Relaxed structures from a DFT study of the reaction Si-O + HF → Si-F + H-O of one molecule with one Si-O bond in amorphous SiOₓ with x = 1.75 (modelled as Si40O70)

They can include metastable forms, forms that only their symmetry keeps from distorting, and reference structures, such as a clean host or a free molecule. Many lattices were held, and may come from another functional. Learned potentials proposed many of the starting structures, and made any amorphous part.

A cell of the film with the gas or its products, at a minimum along the reaction's path (1 F, 1 H, 70 O and 40 Si atoms), relaxed in r2SCAN+rVV10:
112
Lattice="11.7661 0.1182 -0.249 0.117 11.8672 0.2287 -0.248 0.2287 11.9931" pbc="T T T"
O 2.669 5.678 0.067
O 10.859 8.362 0.188
O 5.722 11.011 0.322
O 3.327 0.522 0.573
Si 9.433 7.827 0.752
O 8.199 1.395 0.979
O 0.234 5.385 1.039
O 4.866 8.182 1.021
O 4.686 4.29 1.098
Si 4.829 11.809 1.424
O 8.71 8.993 1.601
O 9.735 6.503 1.653
O 5.701 1.075 1.812
Si 11.149 5.809 2.125
Si 7.275 0.843 2.208
O 6.006 6.308 2.338
Si 5.518 4.77 2.375
O 6.835 3.86 2.522
Si 5.335 7.782 2.528
O 4.424 10.825 2.637
O 7.666 11.135 2.695
O 10.97 4.359 2.847
Si 7.929 9.553 2.902
O 6.529 8.755 3.076
O 2.037 7.207 3.474
O 11.472 8.802 3.479
O 7.58 1.645 3.583
O 4.566 4.597 3.672
Si 0.439 7.197 3.816
Si 7.45 3.234 3.88
O 10.375 1.925 3.958
Si 3.468 7.784 4.015
Si 10.39 3.552 4.129
O 8.83 3.955 4.231
O 8.913 9.319 4.176
Si 3.991 10.706 4.178
O 3.143 9.346 4.343
Si 10.477 9.581 4.525
O 10.725 11.178 4.46
O 3.05 11.929 4.652
Si 10.842 0.729 4.946
O 6.515 3.588 5.15
O 5.298 10.574 5.132
Si 4.976 4.109 5.174
O 0.634 0.956 5.395
O 0.211 6.768 5.39
O 3.915 7.04 5.388
O 4.1 2.78 5.451
Si 2.121 0.486 5.778
O 10.833 9.048 6.028
Si 11.194 4.12 6.22
O 10.076 0.696 6.422
O 0.978 4.451 6.488
Si 4.382 5.948 6.497
Si 0.229 7.828 6.631
O 1.702 8.504 6.569
O 6.6 8.896 6.737
Si 5.515 10.098 6.669
Si 3.298 2.208 6.758
O 10.154 5.226 6.784
O 2.052 11.08 6.983
O 7.997 6.6 7.15
O 11.139 2.868 7.267
O 4.12 9.519 7.295
O 3.155 5.454 7.446
Si 2.507 9.606 7.429
O 6.01 11.416 7.45
Si 2.21 4.125 7.49
O 5.435 6.647 7.5
H 9.223 11.274 7.45
Si 6.773 7.545 7.628
Si 10.207 1.656 7.795
O 4.341 1.612 7.86
Si 9.014 5.566 7.876
O 6.932 1.896 8.001
O -0.006 7.203 8.088
Si 5.717 0.837 8.178
F 8.785 11.023 8.253
O 8.27 4.204 8.38
Si 8.231 2.595 8.691
O 1.986 9.382 8.929
O 11.01 0.91 8.997
O 1.632 3.906 8.978
O 9.714 6.33 9.131
O 7.043 7.962 9.152
Si 11.135 7.107 9.329
O 5.626 0.306 9.696
O 2.334 1.696 10.248
O 8.133 2.37 10.319
O 10.964 10.42 10.285
Si 2.182 3.288 10.354
O 0.33 6.003 10.441
Si 2.442 9.433 10.468
O 3.776 8.563 10.575
Si 11.079 11.989 10.649
O 3.62 3.985 10.682
Si 7.011 8.473 10.68
O 7.236 10.084 10.716
Si 11.367 8.935 10.78
O 2.793 10.96 10.839
Si 6.586 11.507 11.139
Si 2.143 0.457 11.268
O 9.697 0.545 11.324
O 4.881 6.309 11.268
Si 8.191 1.149 11.424
O 1.214 8.855 11.358
O 0.546 0.306 11.534
O 1.113 3.733 11.503
O 8.212 7.724 11.492
Si 4.942 7.925 11.488
Si 3.845 5.179 11.752
Si 0.924 5.336 11.78

A cell of the film with the gas or its products, at a minimum along the reaction's path (1 F, 1 H, 70 O and 40 Si atoms), relaxed in r2SCAN+rVV10:
112
Lattice="11.7661 0.1182 -0.249 0.117 11.8672 0.2287 -0.248 0.2287 11.9931" pbc="T T T"
O 10.882 8.343 0.162
O 5.752 10.933 0.313
O 3.351 0.456 0.556
Si 9.463 7.808 0.737
O 8.236 1.384 0.963
O 0.273 5.38 1.017
O 4.889 8.168 1.014
O 4.667 4.293 1.101
Si 4.857 11.758 1.406
O 9.766 6.48 1.628
O 8.729 8.973 1.579
O 5.735 1.038 1.755
Si 11.187 5.794 2.105
Si 7.305 0.825 2.183
O 6.015 6.29 2.34
Si 5.518 4.753 2.374
O 6.835 3.84 2.493
Si 5.358 7.769 2.524
O 4.47 10.791 2.636
O 7.697 11.117 2.67
O 11.026 4.346 2.83
Si 7.959 9.536 2.889
O 6.557 8.74 3.064
O 2.068 7.211 3.45
O 11.494 8.784 3.458
O 7.586 1.631 3.559
O 4.581 4.566 3.68
Si 7.477 3.224 3.845
Si 0.469 7.187 3.792
O 10.404 1.9 3.887
Si 3.496 7.774 4.009
Si 10.422 3.521 4.093
O 8.864 3.943 4.16
O 8.943 9.298 4.157
Si 4.026 10.699 4.176
O 3.191 9.334 4.358
O 10.763 11.159 4.427
Si 10.506 9.568 4.512
O 3.069 11.922 4.613
Si 10.853 0.719 4.91
O 6.568 3.596 5.129
O 5.328 10.601 5.143
Si 5.02 4.086 5.178
O 0.65 0.952 5.354
O 0.25 6.741 5.362
O 3.941 7.01 5.371
O 4.174 2.741 5.469
Si 2.129 0.473 5.738
O 10.865 9.016 6.005
Si 11.193 4.082 6.208
O 10.087 0.728 6.358
O 0.978 4.417 6.481
Si 4.397 5.923 6.49
O 1.735 8.473 6.544
Si 0.261 7.798 6.603
Si 3.312 2.175 6.739
O 10.154 5.213 6.735
O 6.614 8.875 6.722
Si 5.542 10.092 6.669
O 2.067 11.057 6.934
O 7.99 6.567 7.128
O 11.122 2.869 7.292
O 4.142 9.511 7.281
O 3.161 5.426 7.421
Si 2.527 9.59 7.394
Si 2.219 4.094 7.47
O 5.43 6.638 7.507
O 6.057 11.376 7.493
Si 6.777 7.52 7.607
Si 10.194 1.611 7.748
Si 9.024 5.538 7.842
O 4.312 1.534 7.857
O 6.887 1.927 8.001
O 0.028 7.17 8.061
Si 5.719 0.823 8.184
O 8.291 4.179 8.361
Si 8.237 2.565 8.661
F 8.62 11.344 8.848
O 2.006 9.363 8.896
O 11.014 0.887 8.961
O 1.667 3.878 8.968
O 9.723 6.321 9.088
O 7.07 7.957 9.13
Si 11.153 7.078 9.295
H 8.248 10.67 9.42
O 5.634 0.308 9.713
O 2.375 1.678 10.249
O 10.96 10.387 10.25
O 8.152 2.341 10.296
Si 2.221 3.269 10.344
O 0.33 5.964 10.412
Si 2.462 9.413 10.432
O 3.794 8.537 10.557
O 7.274 10.081 10.631
Si 11.092 11.964 10.604
O 3.659 3.972 10.667
Si 7.024 8.443 10.663
Si 11.388 8.909 10.748
O 2.826 10.937 10.798
Si 6.6 11.506 11.144
Si 2.166 0.423 11.242
O 9.723 0.512 11.308
O 4.922 6.296 11.267
O 1.233 8.841 11.325
Si 8.227 1.137 11.408
O 0.568 0.263 11.486
O 1.156 3.719 11.495
O 8.235 7.722 11.473
Si 4.952 7.913 11.483
Si 3.867 5.172 11.734
Si 0.949 5.322 11.75
O 2.443 5.915 11.999

A cell of the film after the reaction (1 F, 1 H, 70 O and 40 Si atoms), relaxed in r2SCAN+rVV10:
112
Lattice="11.7661 0.1182 -0.249 0.117 11.8672 0.2287 -0.248 0.2287 11.9931" pbc="T T T"
O 10.746 8.45 0.075
O 5.692 10.958 0.417
Si 9.377 7.885 0.719
O 3.303 0.455 0.819
O 0.048 5.536 0.806
O 4.984 8.157 1.114
O 8.108 1.364 1.156
O 4.5 4.333 1.204
O 8.636 9.089 1.502
Si 4.82 11.704 1.567
O 9.741 6.649 1.714
O 5.635 0.988 1.983
Si 11.182 5.914 2.021
Si 7.205 0.792 2.38
O 6.015 6.219 2.431
O 6.707 3.742 2.523
Si 5.429 4.714 2.45
Si 5.446 7.734 2.619
O 4.49 10.635 2.73
O 11.077 4.498 2.789
Si 8.008 9.533 2.924
O 7.624 11.095 2.855
O 6.68 8.64 3.199
O 11.71 8.75 3.202
O 10.681 1.997 3.333
O 2.222 7.102 3.416
O 7.496 1.617 3.73
Si 0.616 7.154 3.693
O 4.536 4.536 3.791
O 11.091 11.17 3.752
Si 7.449 3.225 3.869
Si 10.461 3.51 3.908
O 8.894 3.876 3.972
O 9.177 9.322 4.032
Si 3.584 7.716 4.076
Si 10.766 9.643 4.176
Si 10.906 0.717 4.3
Si 3.993 10.63 4.258
O 3.195 9.249 4.476
O 2.988 11.853 4.568
O 6.643 3.732 5.183
O 9.628 0.71 5.28
O 0.556 0.893 5.286
Si 5.05 4.06 5.269
O 0.341 6.833 5.293
O 5.263 10.641 5.273
O 3.965 6.95 5.45
O 4.318 2.64 5.542
Si 2.046 0.434 5.683
O 11.18 9.301 5.722
Si 11.033 3.829 6.187
H 9.689 12.008 6.288
O 0.806 4.215 6.548
Si 0.331 7.93 6.502
Si 4.338 5.855 6.583
Si 3.314 2.09 6.71
O 1.858 8.412 6.723
O 9.993 4.923 6.812
O 6.54 8.819 6.756
Si 5.55 10.109 6.778
O 2.016 11.032 6.904
O 10.907 2.495 7.15
O 7.911 6.511 7.155
Si 2.135 3.97 7.448
O 3.024 5.343 7.404
Si 2.542 9.641 7.51
O 4.159 9.613 7.471
O 5.345 6.583 7.626
O 6.184 11.363 7.588
Si 6.703 7.471 7.66
O 11.548 7.48 7.652
O 4.256 1.401 7.865
Si 8.939 5.495 7.902
F 9.811 12.054 7.996
O 6.847 1.935 8.194
Si 5.693 0.787 8.278
Si 10.104 1.673 8.279
O 8.13 4.256 8.603
O 1.623 3.667 8.944
Si 8.104 2.662 8.95
O 1.993 9.526 9.013
O 9.709 6.341 9.059
Si 11.083 7.213 9.189
O 7.028 7.94 9.16
O 11.086 1.32 9.524
O 5.568 0.278 9.802
O 0.379 6.137 10.232
O 10.994 10.6 10.315
Si 2.1 3.252 10.416
O 2.263 1.666 10.522
O 7.988 2.391 10.566
Si 2.394 9.462 10.566
O 3.517 3.996 10.749
Si 6.955 8.446 10.688
O 3.703 8.561 10.714
Si 11.295 9.044 10.705
O 7.191 10.063 10.728
Si 11.081 12.093 10.958
O 2.726 10.954 11.058
Si 6.543 11.467 11.232
O 4.826 6.29 11.348
O 0.967 3.839 11.425
O 1.12 8.851 11.356
Si 2.092 0.429 11.539
O 8.136 7.677 11.511
O 9.614 0.515 11.559
Si 8.107 1.124 11.614
Si 0.834 5.454 11.628
Si 4.913 7.907 11.557
Si 3.737 5.199 11.813
O 0.517 0.268 11.914
O 2.321 5.97 12.03

A cell of the film after the gas was taken out (70 O and 40 Si atoms), relaxed in r2SCAN+rVV10:
110
Lattice="11.7661 0.1182 -0.249 0.117 11.8672 0.2287 -0.248 0.2287 11.9931" pbc="T T T"
O 2.669 5.686 0.061
O 10.855 8.357 0.183
O 5.725 10.992 0.336
O 3.319 0.494 0.584
Si 9.429 7.83 0.753
O 8.204 1.402 0.984
O 0.233 5.391 1.034
O 4.873 8.188 1.024
O 4.677 4.3 1.112
Si 4.83 11.798 1.432
O 8.708 8.998 1.6
O 9.736 6.507 1.654
O 5.703 1.074 1.801
Si 11.155 5.819 2.124
Si 7.276 0.847 2.21
O 6.007 6.313 2.347
Si 5.516 4.776 2.386
O 6.833 3.866 2.526
Si 5.341 7.79 2.533
O 4.445 10.822 2.657
O 7.67 11.14 2.697
O 10.985 4.373 2.855
Si 7.936 9.558 2.908
O 6.533 8.762 3.085
O 2.048 7.231 3.47
O 11.475 8.806 3.479
O 7.572 1.648 3.586
O 4.569 4.598 3.686
Si 0.449 7.207 3.812
O 10.384 1.923 3.903
Si 7.456 3.239 3.881
Si 3.479 7.792 4.024
Si 10.398 3.542 4.12
O 8.839 3.954 4.222
O 8.92 9.318 4.178
Si 4.004 10.722 4.197
O 3.176 9.353 4.377
O 10.735 11.179 4.448
Si 10.484 9.586 4.53
O 3.041 11.94 4.635
Si 10.827 0.74 4.925
O 6.529 3.6 5.157
Si 4.986 4.107 5.185
O 5.304 10.632 5.171
O 0.622 0.971 5.379
O 0.232 6.764 5.383
O 3.921 7.032 5.39
O 4.12 2.771 5.461
Si 2.103 0.491 5.758
O 10.848 9.04 6.025
Si 11.186 4.104 6.227
O 10.055 0.756 6.375
O 0.972 4.434 6.494
Si 4.379 5.942 6.504
Si 0.244 7.822 6.625
O 1.719 8.494 6.572
Si 3.291 2.195 6.748
O 6.591 8.882 6.727
Si 5.529 10.106 6.69
O 10.144 5.228 6.759
O 2.041 11.078 6.957
O 7.984 6.59 7.147
O 11.121 2.889 7.316
O 4.125 9.545 7.312
O 3.147 5.447 7.444
Si 2.508 9.615 7.422
Si 2.208 4.114 7.492
O 5.422 6.645 7.517
O 6.083 11.376 7.52
Si 6.764 7.537 7.627
O 4.318 1.548 7.839
Si 10.182 1.643 7.761
Si 9.012 5.558 7.861
O 6.905 1.901 8.021
O 0.006 7.192 8.081
Si 5.707 0.825 8.199
O 8.269 4.198 8.371
Si 8.223 2.591 8.687
O 1.983 9.397 8.922
O 10.96 0.869 8.967
O 1.644 3.896 8.984
O 9.716 6.322 9.115
O 7.048 7.972 9.145
Si 11.138 7.095 9.318
O 5.607 0.329 9.728
O 2.345 1.695 10.263
O 8.136 2.368 10.318
O 10.915 10.404 10.268
Si 2.191 3.287 10.364
O 0.331 5.996 10.436
Si 2.437 9.434 10.46
O 3.76 8.548 10.578
Si 11.064 11.975 10.631
O 3.629 3.986 10.692
Si 7.006 8.483 10.674
O 7.234 10.1 10.686
Si 11.354 8.927 10.768
O 2.809 10.956 10.834
Si 6.58 11.512 11.153
Si 2.144 0.444 11.266
O 9.694 0.54 11.322
O 4.889 6.311 11.278
O 1.199 8.873 11.345
Si 8.192 1.155 11.43
O 0.542 0.282 11.5
O 1.121 3.734 11.51
O 8.205 7.738 11.492
Si 4.938 7.929 11.49
Si 3.847 5.185 11.76
Si 0.926 5.337 11.779

A cell of the film with the gas or its products, at a minimum along the reaction's path (1 F, 1 H, 70 O and 40 Si atoms), relaxed in r2SCAN+rVV10:
112
Lattice="11.6519 -0.2501 0.1872 -0.25 11.7529 0.1363 0.1864 0.1357 11.909" pbc="T T T"
O 5.417 3.009 0.189
O 11.4 2.796 0.552
Si 6.374 8.524 0.769
O 7.904 3.711 0.947
O 2.246 7.081 1.063
Si 11.213 4.276 1.214
O 7.879 8.46 1.367
Si 2.781 1.549 1.608
Si 9.022 4.505 1.838
O 1.278 0.985 1.936
O 8.637 6.064 2.021
O 5.377 8.229 2.023
O 2.981 3.026 2.267
O 0.325 4.648 2.459
Si 8.675 7.611 2.491
Si 2.187 7.842 2.51
O 10.153 8.255 2.54
O 1.075 9.028 2.52
O 4.166 10.436 2.462
Si 4.216 0.188 2.868
Si 4.216 8.884 2.95
Si 0.224 0.669 3.143
O 5.644 0.937 3.127
O 9.102 3.7 3.243
O 10.7 1.531 3.34
O 11.017 10.68 3.296
Si 11.274 9.078 3.358
O 1.714 6.696 3.572
Si 3.026 3.71 3.734
Si 1.252 5.14 3.685
O 8.163 1.345 3.832
O 4.427 4.516 3.876
O 7.946 7.777 3.929
Si 9.445 2.32 3.989
O 3.48 0.02 4.328
Si 6.625 1.42 4.313
O 4.557 8.809 4.538
O 0.982 0.786 4.584
O 6.738 5.498 4.581
F 9.912 6.044 4.553
O 6.303 2.921 4.82
H 10.582 5.414 4.841
O 2.961 2.54 4.868
Si 5.642 4.375 4.94
O 11.294 8.533 4.872
O 0.306 5.075 5.057
Si 7.176 6.973 5.108
Si 2.491 0.993 5.172
O 9.732 2.756 5.528
O 6.478 0.45 5.596
Si 5.327 8.174 5.826
O 2.5 5.461 6.254
O 5.022 4.625 6.429
O 8.095 6.767 6.439
Si 11.132 8.203 6.437
Si 0.915 5.64 6.485
O 0.433 7.17 6.688
O 4.347 7.179 6.656
O 5.675 9.326 6.918
O 8.753 0.882 7.001
Si 3.921 5.67 7.002
O -0.065 9.861 6.953
Si 7.193 0.427 7.058
Si 9.601 2.254 7.056
Si 9.019 7.791 7.316
O 8.273 9.255 7.392
Si 2.534 0.9 7.492
O 11.085 2.025 7.669
O 2.075 2.462 7.723
O 0.488 4.664 7.702
Si 6.873 9.972 7.798
O 6.398 1.478 8.029
O 8.803 3.292 8.015
O 3.954 0.562 8.206
Si 0.659 3.107 8.158
O 1.183 11.692 8.326
Si 0.01 10.599 8.38
O 3.682 5.438 8.569
Si 5.179 1.207 9.06
O 10.281 11.055 9.093
O 6.615 9.795 9.406
Si 8.801 3.849 9.533
O 9.384 5.345 9.479
Si 8.961 6.904 9.461
O 0.311 9.432 9.461
O 4.604 2.541 9.741
O 0.62 2.974 9.764
O 7.42 7.032 9.953
Si 3.597 5.893 10.111
O 5.778 0.237 10.225
O 7.352 3.818 10.26
O 2.234 6.723 10.391
O 4.824 6.902 10.407
O 9.753 2.987 10.496
O 9.957 7.621 10.514
Si 6.678 10.877 10.626
Si 9.79 11.29 10.64
O 8.182 11.521 10.662
Si 11.064 8.715 10.915
Si 11.128 2.349 11.029
O 3.609 4.558 11.044
Si 6.281 6.987 11.113
O 10.849 0.77 11.155
Si 4.227 3.066 11.222
O 10.254 9.991 11.501
Si 1.396 6.996 11.747
O 0.472 8.316 11.734
Si 6.89 4.086 11.807
O 3.22 1.997 11.931
O 0.422 5.73 11.935
O 6.451 5.624 11.976
O 6.353 10.139 12.021

A cell of the film after the reaction (1 F, 1 H, 70 O and 40 Si atoms), relaxed in r2SCAN+rVV10:
112
Lattice="11.6519 -0.2501 0.1872 -0.25 11.7529 0.1363 0.1864 0.1357 11.909" pbc="T T T"
O 5.36 3.038 0.176
O 11.466 2.814 0.561
Si 6.334 8.504 0.703
O 7.863 3.691 0.997
O 2.206 7.134 1.075
Si 11.224 4.297 1.188
O 7.838 8.434 1.312
Si 2.738 1.553 1.553
Si 9.026 4.502 1.808
O 1.25 0.948 1.898
O 8.681 6.066 2.01
O 5.323 8.232 1.951
O 2.853 3.044 2.2
Si 8.647 7.622 2.44
O 4.176 10.483 2.405
O 0.299 4.726 2.455
Si 2.161 7.902 2.519
O 10.121 8.275 2.512
O 1.038 9.077 2.541
Si 4.205 0.227 2.831
Si 4.217 8.934 2.911
Si 0.197 0.677 3.119
O 5.622 0.988 3.127
O 10.684 1.56 3.321
O 9.165 3.79 3.268
O 10.953 10.701 3.303
Si 11.222 9.101 3.359
O 1.686 6.753 3.587
Si 2.992 3.709 3.667
O 4.417 4.476 3.734
Si 1.27 5.196 3.659
O 8.136 1.457 3.823
O 7.925 7.74 3.883
Si 9.449 2.373 3.98
O 3.454 0.031 4.28
Si 6.597 1.468 4.322
O 4.637 8.893 4.479
O 0.96 0.8 4.556
O 6.668 5.501 4.572
O 2.927 2.55 4.806
O 6.227 2.939 4.878
Si 5.544 4.394 4.901
O 11.19 8.514 4.858
O 0.223 5.077 5.012
Si 2.473 1.002 5.139
H 10.963 4.47 5.121
Si 7.146 6.97 5.087
O 9.797 2.844 5.51
O 6.527 0.45 5.572
Si 5.292 8.187 5.796
O 2.233 5.524 6.173
O 4.792 4.68 6.309
O 8.188 6.734 6.307
O 4.192 7.224 6.491
Si 11.173 8.287 6.462
Si 0.606 5.744 6.657
O 0.629 7.4 6.697
O 8.83 0.922 6.917
Si 3.676 5.737 6.865
O 5.681 9.295 6.923
Si 7.281 0.411 7.017
Si 9.665 2.305 7.048
F 10.568 5.443 6.975
O 11.511 9.774 7.068
Si 9.079 7.71 7.279
O 8.288 9.165 7.374
Si 2.577 0.895 7.465
O 11.17 2.145 7.624
O 2.155 2.452 7.728
Si 6.919 9.938 7.757
O 0.729 4.705 7.942
O 6.479 1.43 8.019
O 8.819 3.264 8.042
O 4.019 0.545 8.128
Si 0.766 3.123 8.216
Si -0.006 10.675 8.349
O 1.236 11.692 8.325
O 3.565 5.534 8.457
Si 5.223 1.189 9.014
O 10.316 11.188 9.116
Si 8.953 6.855 9.43
O 0.239 9.442 9.37
O 6.654 9.817 9.367
Si 8.826 3.788 9.57
O 9.338 5.301 9.602
O 4.634 2.52 9.694
O 0.697 2.801 9.798
O 7.401 7.054 9.875
Si 3.554 5.898 10.017
O 5.777 0.229 10.206
O 7.38 3.679 10.296
O 4.824 6.848 10.331
O 2.237 6.763 10.39
O 9.831 2.946 10.494
O 9.941 7.602 10.473
Si 6.689 10.883 10.596
Si 9.789 11.317 10.665
O 8.182 11.551 10.663
Si 11.036 8.711 10.848
O 3.567 4.536 10.918
Si 6.272 6.965 11.038
Si 11.184 2.298 11.068
Si 4.203 3.061 11.155
O 10.838 0.742 11.29
O 10.22 9.97 11.457
Si 1.389 7.037 11.731
O 0.467 8.356 11.672
Si 6.88 4.051 11.804
O 3.195 1.994 11.876
O 6.503 5.611 11.902
O 0.416 5.768 11.92
O 6.345 10.127 11.975

A cell of the film with the gas or its products, at a minimum along the reaction's path (1 F, 1 H, 70 O and 40 Si atoms), relaxed in r2SCAN+rVV10:
112
Lattice="11.7108 -0.0934 -0.024 -0.0935 11.9076 -0.0671 -0.0239 -0.0672 11.7924" pbc="T T T"
O 1.164 8.407 0.037
Si 10.553 4.686 0.073
O 2.117 5.891 0.25
Si 7.889 5.967 0.218
O 11.211 6.176 0.213
O 0.216 1.302 0.414
O 4.121 4.171 0.434
O 9.004 4.826 0.522
Si 8.367 0.289 0.575
Si 5.729 3.97 0.556
O 6.439 5.418 0.648
O 10.625 10.029 0.736
Si 6.287 9.939 0.88
O 6.852 11.468 0.864
O 11.343 3.688 1.034
O 8.25 7.311 1.012
Si 0.349 2.43 1.557
O 4.812 9.873 1.563
O 1.937 2.667 1.769
O 8.955 0.941 1.942
O 5.963 3.199 1.964
Si 7.742 8.486 1.999
Si 10.51 9.819 2.348
O 2.679 8.62 2.628
O 9.058 9.17 2.659
O 0.001 8.948 2.824
O 11.261 1.845 2.866
Si 3.864 9.722 2.852
Si 2.815 3.028 3.104
O 3.157 11.151 3.138
O 10.552 11.236 3.139
Si 10.023 0.835 3.172
O 6.855 7.824 3.178
Si 5.103 3.545 3.321
Si 1.332 8.381 3.534
O 2.091 4.394 3.588
O 5.131 5.157 3.598
O 1.095 6.813 3.88
O 2.583 1.709 4.032
O 4.817 9.294 4.102
Si 3.304 0.329 4.408
Si 5.933 8.153 4.473
O 9.258 1.221 4.556
O 5.829 2.863 4.609
Si 1.882 5.598 4.622
O 4.87 0.496 4.777
Si 4.882 6.119 4.896
O 1.58 9.21 4.884
O 3.276 6.241 5.15
Si 5.895 1.519 5.528
O 6.954 8.74 5.609
O 2.369 11.67 5.593
Si 8.17 0.9 5.742
O 1.043 4.911 5.835
O 8.122 11.177 5.831
F 3.541 3.439 6.032
Si 1.986 10.187 6.075
O 5.564 5.435 6.177
Si 7.219 10.038 6.54
H 2.96 3.214 6.762
O 3.281 9.553 6.827
O 5.757 10.677 6.815
O 5.356 1.659 7.084
O 0.723 10.319 7.066
O 8.592 1.659 7.152
Si 0.893 4.53 7.396
O 7.177 3.866 7.49
O 0.841 7.728 7.53
Si 6.273 5.195 7.574
O 11.123 3.887 7.692
Si 4.465 10.236 7.676
O 1.824 3.236 7.9
O 7.184 6.49 7.919
O 7.917 9.677 7.944
Si 0.32 9.163 8.109
Si 8.2 2.83 8.251
O 10.447 9.064 8.259
O 3.918 11.612 8.331
Si 1.464 6.507 8.402
Si 4.797 1.117 8.506
O 3.087 6.648 8.521
O 9.636 5.784 8.595
O 5.17 5.015 8.749
Si 10.003 4.206 8.816
O 4.975 9.173 8.758
Si 8.977 8.939 8.914
Si 8.373 6.727 9
O 3.74 2.149 9.152
Si 2.192 2.527 9.352
O 1.12 9.444 9.469
O 6.007 0.94 9.575
Si 4.137 5.948 9.572
O 1.29 1.245 9.767
O 0.826 6.604 9.886
Si 7.073 2.026 10.173
O 10.592 4.051 10.336
Si 4.801 8.752 10.297
O 7.843 6.192 10.431
O 4.913 7.143 10.358
O 9.008 9.617 10.39
O 10.883 11.445 10.351
O 2.059 3.627 10.537
O 3.376 9.267 10.844
Si 1.795 9.534 10.923
Si 0.642 0.334 10.955
O 6.255 3.137 11.041
O 6.017 9.38 11.141
O 8.092 1.354 11.236
Si 3.025 4.77 11.21
Si 9.786 10.698 11.32
O 1.551 11.062 11.416
Si 0.888 6.774 11.491

A cell of the film with the gas or its products, at a minimum along the reaction's path (1 F, 1 H, 70 O and 40 Si atoms), relaxed in r2SCAN+rVV10:
112
Lattice="11.7108 -0.0934 -0.024 -0.0935 11.9076 -0.0671 -0.0239 -0.0672 11.7924" pbc="T T T"
Si 10.628 4.72 0.023
O 1.208 8.452 0.025
Si 7.953 6.023 0.197
O 11.281 6.211 0.177
O 2.192 5.954 0.253
O 0.249 1.322 0.433
O 4.187 4.222 0.448
O 9.07 4.87 0.439
Si 8.432 0.339 0.555
Si 5.796 4.012 0.551
O 6.511 5.457 0.63
O 10.667 10.073 0.754
Si 6.36 9.986 0.894
O 6.923 11.513 0.866
O 11.402 3.726 1.007
O 8.316 7.336 1.044
Si 0.387 2.467 1.558
O 4.885 9.938 1.58
O 1.981 2.67 1.782
O 9.019 1.016 1.908
O 6.041 3.253 1.97
Si 7.806 8.523 2.016
Si 10.553 9.883 2.367
O 2.729 8.694 2.616
O 9.118 9.203 2.687
O 11.301 1.911 2.875
O 0.059 9.032 2.854
Si 3.919 9.79 2.853
Si 2.881 3.082 3.079
O 3.212 11.225 3.134
O 10.57 11.304 3.148
Si 10.052 0.909 3.17
O 6.903 7.88 3.197
Si 5.156 3.612 3.301
O 2.17 4.459 3.547
Si 1.392 8.437 3.528
O 5.214 5.222 3.594
O 1.15 6.865 3.861
O 2.707 1.814 4.097
O 4.851 9.341 4.113
Si 3.376 0.389 4.418
O 9.238 1.323 4.512
Si 5.984 8.216 4.489
O 5.783 2.925 4.636
Si 1.943 5.649 4.594
O 4.945 0.507 4.79
Si 4.948 6.171 4.899
O 1.668 9.226 4.9
O 3.339 6.285 5.125
Si 5.927 1.576 5.543
O 6.991 8.813 5.628
O 2.42 11.709 5.582
Si 8.217 0.972 5.741
O 1.165 4.917 5.81
O 8.16 11.246 5.79
Si 2.086 10.219 6.068
O 5.553 5.443 6.202
Si 7.283 10.119 6.54
F 11.172 0.511 6.58
H 11.585 11.653 6.747
O 3.371 9.608 6.84
O 5.831 10.765 6.855
O 5.292 1.784 7.057
O 0.802 10.36 7.06
O 8.618 1.712 7.154
Si 0.998 4.538 7.376
O 7.244 3.926 7.472
O 0.941 7.775 7.519
O 11.178 4.003 7.62
Si 6.328 5.242 7.577
Si 4.536 10.314 7.704
O 1.857 3.268 7.948
O 7.236 6.549 7.888
O 8.02 9.762 7.924
Si 0.411 9.189 8.122
Si 8.272 2.898 8.242
O 10.54 9.111 8.264
O 3.956 11.687 8.329
Si 1.558 6.529 8.377
Si 4.819 1.206 8.502
O 3.181 6.685 8.508
O 9.682 5.844 8.614
Si 10.085 4.266 8.775
O 5.263 5.056 8.784
O 5.037 9.251 8.788
Si 9.054 8.996 8.899
Si 8.419 6.795 8.981
O 3.795 2.204 9.235
Si 2.237 2.584 9.373
O 6.083 1.01 9.504
O 1.228 9.503 9.46
Si 4.209 5.988 9.582
O 1.35 1.288 9.796
O 0.921 6.651 9.863
Si 7.137 2.082 10.147
O 10.694 4.085 10.288
Si 4.865 8.8 10.319
O 7.869 6.314 10.424
O 4.972 7.192 10.367
O 9.08 9.649 10.386
O 10.955 11.466 10.352
O 2.106 3.673 10.579
O 3.445 9.311 10.882
Si 1.864 9.582 10.936
Si 0.7 0.372 10.969
O 6.306 3.161 11.045
O 8.149 1.383 11.199
Si 3.087 4.813 11.22
O 6.087 9.417 11.161
Si 9.848 10.737 11.321
O 1.611 11.102 11.437
Si 0.96 6.816 11.47
